Relaxed point defects in CaLa2S4 (I-42d)

Each is one defect in a periodic cell, named by the atoms that it adds and removes. Nearby atoms may have rearranged, and its site needn't be the most stable one. Unless it was free, the lattice is the bulk crystal's, which may come from another functional.

La in place of one S atom (Ca8La17S31, charge +1, atomic moments summing to 1 μB), relaxed in r2SCAN:
56
Lattice="-8.6858 8.6858 0 8.6858 8.6858 0 0 8.6858 -8.7503" pbc="T T T"
Ca 8.666 17.38 -8.748
S 5.789 16.809 -8.273
S -5.875 18.007 -8.263
S -2.504 16.868 -8.175
S 2.451 18.01 -8.199
La -3.438 19.63 -7.857
La -3.261 10.898 -7.644
La -5.475 15.218 -7.648
La 3.126 15.275 -7.608
S 2.745 12.432 -6.99
S -2.796 13.67 -7.05
S 5.882 13.678 -7.043
S 2.789 21.143 -7.025
La -0.295 18.325 -6.706
Ca -0.034 13.021 -6.558
Ca 0.011 21.872 -6.538
S 0.624 7.192 -6.129
S -0.605 10.262 -6.067
S 0.553 15.734 -5.985
La 2.189 9.871 -5.494
La 6.47 16.243 -5.524
La -2.283 16.028 -5.298
La 2.232 18.695 -5.321
S -3.117 18.9 -5.129
S -3.668 10.256 -4.863
S 3.71 15.784 -4.807
S -5.048 15.869 -4.81
Ca 4.419 13.005 -4.424
Ca -4.345 13.037 -4.325
S 1.602 12.422 -3.875
S -7.063 12.458 -3.856
S 7.162 13.657 -3.919
S -1.578 13.611 -3.831
La 1.144 6.489 -3.362
La -1.148 10.893 -3.313
La 1.148 15.238 -3.23
La -1.005 19.532 -3.221
S -1.632 8.051 -2.774
S 1.628 9.338 -2.755
S -1.558 16.712 -2.559
S 1.593 18.032 -2.544
Ca -4.356 8.696 -2.272
Ca 4.363 8.664 -2.1
S -3.751 11.51 -1.852
S 4.912 11.415 -1.753
S 3.696 5.952 -1.663
S 3.749 14.638 -1.656
La 2.134 3.244 -1.078
La -2.167 5.426 -1.122
La 2.143 11.901 -1.061
La -2.205 14.221 -1.061
Ca 0.018 8.521 -0.717
S 0.627 5.86 -0.512
S -0.658 2.784 -0.404
S 0.623 14.559 -0.444
S -0.675 11.366 -0.328

La in place of one S atom (Ca8La17S31, charge +3), loosely relaxed in r2SCAN:
56
Lattice="-8.6858 8.6858 0 8.6858 8.6858 0 0 8.6858 -8.7503" pbc="T T T"
Ca 8.645 17.368 -8.717
S 5.787 16.79 -8.262
S -5.855 17.961 -8.252
S 2.506 18 -8.206
S -2.378 16.906 -8.106
La -3.495 19.611 -7.865
La -3.264 10.873 -7.666
La -5.564 15.156 -7.606
La 3.155 15.243 -7.607
S 2.731 12.407 -6.96
S -2.911 13.668 -7.03
S 5.833 13.686 -7.044
S 2.583 21.031 -6.973
La -0.196 18.493 -6.808
Ca -0.055 13.045 -6.537
Ca -0.091 21.989 -6.516
S 0.604 7.216 -6.089
S -0.638 10.265 -6.066
S 0.548 15.937 -5.966
La 2.116 9.874 -5.504
La 6.446 16.269 -5.484
La -2.329 16.014 -5.299
La 2.357 18.559 -5.228
S -2.761 19.006 -5.234
S -3.641 10.27 -4.848
S 3.686 15.794 -4.769
S -5.047 15.934 -4.796
Ca 4.43 13.018 -4.403
Ca -4.364 13.032 -4.287
S 1.577 12.433 -3.887
S -1.572 13.628 -3.863
S 7.176 13.662 -3.902
S -7.067 12.404 -3.838
La 1.139 6.459 -3.335
La -1.135 10.885 -3.304
La 1.12 15.219 -3.191
La 7.706 10.863 -3.114
S 1.613 9.345 -2.759
S -1.644 8.045 -2.731
S -1.582 16.728 -2.579
S 1.582 18.004 -2.508
Ca -4.352 8.662 -2.17
Ca 4.325 8.64 -2.035
S 4.922 11.396 -1.804
S -3.738 11.51 -1.841
S 3.672 5.925 -1.672
S 3.723 14.613 -1.609
La 2.115 3.234 -1.054
La -2.182 5.439 -1.093
La 2.159 11.895 -1.1
La -2.226 14.225 -1.07
Ca 0.074 8.473 -0.721
S 0.628 5.827 -0.458
S 0.588 14.565 -0.418
S -0.677 2.802 -0.336
S -0.671 11.401 -0.319

La in place of one S atom (Ca8La17S31, charge +5), relaxed in r2SCAN:
56
Lattice="-8.6858 8.6858 0 8.6858 8.6858 0 0 8.6858 -8.7503" pbc="T T T"
Ca 8.647 17.337 -8.707
S 5.74 16.794 -8.281
S -5.854 17.964 -8.303
S -2.323 16.967 -8.09
S 2.425 18.007 -8.143
La -3.555 19.677 -7.885
La -3.196 10.913 -7.697
La -5.564 15.147 -7.636
La 3.157 15.216 -7.646
S 5.828 13.689 -7.068
S 2.719 12.402 -6.997
S -2.882 13.71 -7.045
S 2.67 21.028 -6.97
La -0.343 18.475 -6.804
Ca -0.076 22.023 -6.612
Ca -0.046 13.059 -6.535
S 0.608 7.224 -6.128
S -0.627 10.262 -6.093
S 0.541 16.004 -5.955
La 2.093 9.866 -5.529
La 6.463 16.256 -5.5
La -2.341 15.973 -5.278
S -2.677 19.022 -5.257
La 2.589 18.502 -5.22
S -3.532 10.293 -4.846
S 3.702 15.802 -4.794
S -5.06 15.946 -4.831
Ca 4.416 13.049 -4.373
Ca -4.38 13.034 -4.343
S -7.222 12.286 -3.998
S 1.595 12.426 -3.9
S -1.561 13.617 -3.872
S 7.161 13.655 -3.9
La 1.114 6.439 -3.391
La -1.077 10.881 -3.309
La 1.125 15.205 -3.2
La 7.63 10.862 -3
S 1.626 9.334 -2.775
S -1.633 8.044 -2.729
S -1.592 16.728 -2.582
S 1.555 18.012 -2.593
Ca 4.302 8.62 -2.059
Ca -4.339 8.651 -2.129
S -3.729 11.501 -1.855
S 3.633 5.878 -1.753
S 4.939 11.375 -1.822
S 3.728 14.606 -1.637
La 2.129 3.247 -1.115
La -2.18 5.484 -1.103
La 2.187 11.898 -1.09
La -2.247 14.236 -1.101
Ca 0.125 8.456 -0.76
S 0.636 5.821 -0.483
S 0.584 14.537 -0.441
S -0.653 2.817 -0.325
S -0.634 11.363 -0.279

La in place of one S atom (Ca8La17S31, charge -1), loosely relaxed in r2SCAN:
56
Lattice="-8.6858 8.6858 0 8.6858 8.6858 0 0 8.6858 -8.7503" pbc="T T T"
S 5.807 16.817 -8.261
S -5.893 18.02 -8.252
S -2.546 16.855 -8.183
S 2.455 18.009 -8.219
La -3.41 19.634 -7.862
La -5.44 15.247 -7.653
La -3.259 10.903 -7.629
La 3.076 15.297 -7.591
S -2.745 13.665 -7.068
S 2.75 12.445 -6.987
S 5.896 13.674 -7.042
S 2.852 21.201 -7.03
La -0.296 18.286 -6.658
Ca -0.021 12.984 -6.578
Ca 0.032 21.803 -6.52
S 0.621 7.163 -6.141
S -0.579 10.253 -6.051
S 0.535 15.624 -5.987
La 2.247 9.866 -5.47
La 6.478 16.233 -5.532
La 2.162 18.792 -5.37
La -2.263 16.037 -5.284
S -3.212 18.876 -5.097
S -3.673 10.254 -4.874
S -5.05 15.844 -4.8
S 3.724 15.759 -4.813
Ca 4.416 12.989 -4.437
Ca -4.345 13.032 -4.337
S 1.623 12.416 -3.852
S 7.153 13.66 -3.928
S -7.058 12.5 -3.825
S -1.597 13.603 -3.818
La 1.142 6.511 -3.362
La -1.163 10.902 -3.299
La 1.148 15.257 -3.261
La -0.978 19.502 -3.298
S -1.636 8.056 -2.78
S 1.63 9.331 -2.738
S 1.598 18.039 -2.554
S -1.568 16.698 -2.537
Ca -4.372 8.718 -2.333
Ca 4.368 8.68 -2.085
S -3.764 11.503 -1.875
S 4.886 11.426 -1.72
S 3.761 14.663 -1.658
S 3.708 5.973 -1.631
La 2.161 3.264 -1.069
La -2.161 5.406 -1.143
La -2.2 14.223 -1.052
La 2.104 11.906 -1.02
Ca -0.02 8.545 -0.698
S 0.617 5.882 -0.524
S 0.628 14.561 -0.457
S -0.652 2.776 -0.433
S -0.692 11.344 -0.337
Ca -0.01 0.023 -0.006

La in place of one S atom (Ca8La17S31, charge +2, atomic moments summing to 0.5 μB), loosely relaxed in r2SCAN:
56
Lattice="-8.6858 8.6858 0 8.6858 8.6858 0 0 8.6858 -8.7503" pbc="T T T"
Ca -0.024 8.695 -8.722
S 5.792 16.797 -8.267
S -5.861 17.982 -8.251
S 2.478 18.014 -8.182
S -2.417 16.911 -8.118
La -3.456 19.653 -7.844
La -3.243 10.883 -7.659
La -5.541 15.179 -7.613
La 3.136 15.258 -7.609
S 2.728 12.437 -6.978
S -2.873 13.669 -7.023
S 5.855 13.702 -7.036
S 2.652 21.059 -6.967
La -0.271 18.476 -6.786
Ca -0.043 13.056 -6.542
Ca -0.059 21.957 -6.5
S 0.609 7.215 -6.091
S -0.606 10.276 -6.068
S 0.542 15.903 -5.964
La 2.193 9.869 -5.497
La 6.458 16.261 -5.496
La -2.314 16.044 -5.283
La 2.356 18.567 -5.233
S -3.084 18.924 -5.126
S -3.634 10.261 -4.851
S 3.698 15.802 -4.775
S -5.063 15.857 -4.795
Ca 4.415 13.009 -4.411
Ca -4.352 13.029 -4.294
S 1.596 12.426 -3.879
S -1.566 13.625 -3.851
S 7.157 13.657 -3.897
S -7.073 12.403 -3.841
La 1.147 6.456 -3.342
La -1.132 10.893 -3.306
La 7.676 10.852 -3.187
La 1.126 15.218 -3.202
S 1.616 9.333 -2.758
S -1.632 8.046 -2.746
S -1.56 16.723 -2.565
S 1.592 18.003 -2.523
Ca -4.34 8.665 -2.158
Ca 4.344 8.659 -2.079
S 4.923 11.422 -1.764
S -3.757 11.499 -1.846
S 3.685 5.939 -1.655
S 3.731 14.618 -1.616
La 2.132 3.233 -1.059
La -2.176 5.441 -1.087
La 2.146 11.888 -1.07
La -2.214 14.212 -1.071
Ca 0.059 8.477 -0.717
S 0.627 5.833 -0.476
S -0.672 2.791 -0.396
S 0.602 14.564 -0.42
S -0.683 11.388 -0.341

La in place of one S atom (Ca8La17S31, charge +4, atomic moments summing to 0.5 μB), loosely relaxed in r2SCAN:
56
Lattice="-8.6858 8.6858 0 8.6858 8.6858 0 0 8.6858 -8.7503" pbc="T T T"
Ca 8.647 17.357 -8.711
S 5.768 16.792 -8.27
S -5.861 17.965 -8.27
S 2.464 18.003 -8.163
S -2.376 16.932 -8.092
La -3.535 19.642 -7.861
La -3.221 10.887 -7.678
La -5.57 15.155 -7.609
La 3.152 15.238 -7.611
S 5.828 13.689 -7.05
S 2.723 12.411 -6.969
S -2.901 13.683 -7.037
S 2.618 21.029 -6.959
La -0.269 18.468 -6.794
Ca -0.081 22.006 -6.559
Ca -0.054 13.05 -6.53
S 0.6 7.222 -6.097
S -0.633 10.267 -6.074
S 0.54 15.962 -5.951
La 2.109 9.868 -5.508
La 6.447 16.266 -5.491
La -2.35 15.994 -5.289
La 2.49 18.546 -5.197
S -2.775 18.998 -5.233
S -3.584 10.293 -4.837
S 3.69 15.809 -4.769
S -5.062 15.932 -4.8
Ca 4.421 13.034 -4.387
Ca -4.366 13.045 -4.293
S -7.106 12.37 -3.88
S 1.583 12.428 -3.886
S -1.566 13.625 -3.863
S 7.175 13.655 -3.911
La 1.126 6.453 -3.346
La -1.103 10.887 -3.296
La 1.12 15.208 -3.186
La 7.681 10.862 -3.091
S 1.613 9.341 -2.752
S -1.638 8.041 -2.73
S -1.583 16.732 -2.583
S 1.577 18.005 -2.542
Ca -4.338 8.651 -2.125
Ca 4.315 8.633 -2.042
S 4.927 11.387 -1.807
S -3.737 11.506 -1.835
S 3.655 5.909 -1.689
S 3.724 14.606 -1.612
La 2.115 3.247 -1.073
La -2.178 5.446 -1.104
La 2.169 11.894 -1.088
La -2.235 14.232 -1.08
Ca 0.079 8.468 -0.725
S 0.627 5.829 -0.454
S 0.585 14.553 -0.42
S -0.672 2.804 -0.343
S -0.66 11.381 -0.285
